Relaxed surfaces of AgSnGaS4 (I-4)

Miller indices refer to the conventional cell with roughly a = 5.7 Å, c = 10.2 Å. A slab's termination, or an adsorbate's site, needn't be the most stable one. Unless it was free, the lattice is the bulk crystal's, which may come from another functional.

A (100) slab (12 Ag, 12 Ga, 48 S and 12 Sn atoms), relaxed in r2SCAN+rVV10 with the first 36 atoms held:
84
Lattice="10.1693 0 0 0 11.4066 0 0 0 31.5853" pbc="T T F"
S 6.517 1.358 12.903
S 3.652 4.315 12.873
S 6.517 7.061 12.903
S 3.652 10.018 12.873
S 1.433 1.494 12.979
S 8.737 4.24 13.009
S 1.433 7.197 12.979
S 8.737 9.943 13.009
Ga 7.627 0 14.367
Sn 0 2.852 14.367
Ag 5.085 2.852 14.367
Ga 7.627 5.703 14.367
Sn 0 8.555 14.367
Ag 5.085 8.555 14.367
S 8.737 1.464 15.725
S 8.737 7.167 15.725
S 1.433 4.209 15.755
S 6.517 4.346 15.83
S 1.433 9.913 15.755
S 6.517 10.049 15.83
S 3.652 1.388 15.861
S 3.652 7.091 15.861
Ag 0 0 17.218
Sn 5.085 0 17.218
Ga 2.542 2.852 17.218
Ag 0 5.703 17.218
Sn 5.085 5.703 17.218
Ga 2.542 8.555 17.218
S 6.517 1.358 18.607
S 3.652 4.315 18.576
S 6.517 7.061 18.607
S 3.652 10.018 18.576
S 1.433 1.494 18.682
S 8.737 4.24 18.712
S 1.433 7.197 18.682
S 8.737 9.943 18.712
S 7.418 2.023 7.214
S 8.826 10.131 7.351
S 9.103 5.392 7.481
S 0.621 6.603 7.555
Sn 10.028 2.493 8.157
Ga 7.789 0.317 8.658
Ag 5.511 2.348 8.725
Sn 9.992 8.61 8.72
S 5.926 10.576 9.458
Ga 8.337 5.498 9.586
S 1.578 9.785 9.921
S 1.21 4.199 9.976
S 3.606 1.619 10.149
S 6.576 4.275 10.149
S 3.92 7.153 10.141
Ag 6.194 8.246 10.075
S 8.964 1.444 10.202
S 8.57 7.577 10.446
Sn 4.985 0.121 11.478
Ga 2.336 2.998 11.472
Ag 0.021 5.721 11.478
Ga 2.617 8.503 11.493
Ag 0.175 11.221 11.469
Sn 5.126 5.612 11.552
Sn 0.041 2.943 20.033
Ga 7.702 0.052 20.092
Ag 5.106 2.834 20.108
Ga 7.421 5.557 20.113
Sn 10.07 8.434 20.107
Ag 5.26 8.74 20.116
S 3.486 0.978 21.139
S 9.004 1.402 21.445
S 1.492 4.28 21.437
S 8.691 6.935 21.436
S 3.879 7.111 21.384
Ag 1.11 0.309 21.511
S 6.295 4.356 21.609
S 6.662 10.177 21.664
Ga 3.252 3.057 22
S 0.842 9.386 22.127
Ag 0.426 6.207 22.86
Ga 2.705 8.237 22.927
Sn 4.907 11.352 22.865
Sn 4.943 6.062 23.429
S 5.706 1.952 24.031
S 4.019 3.163 24.104
S 3.741 9.83 24.234
S 2.333 6.532 24.371
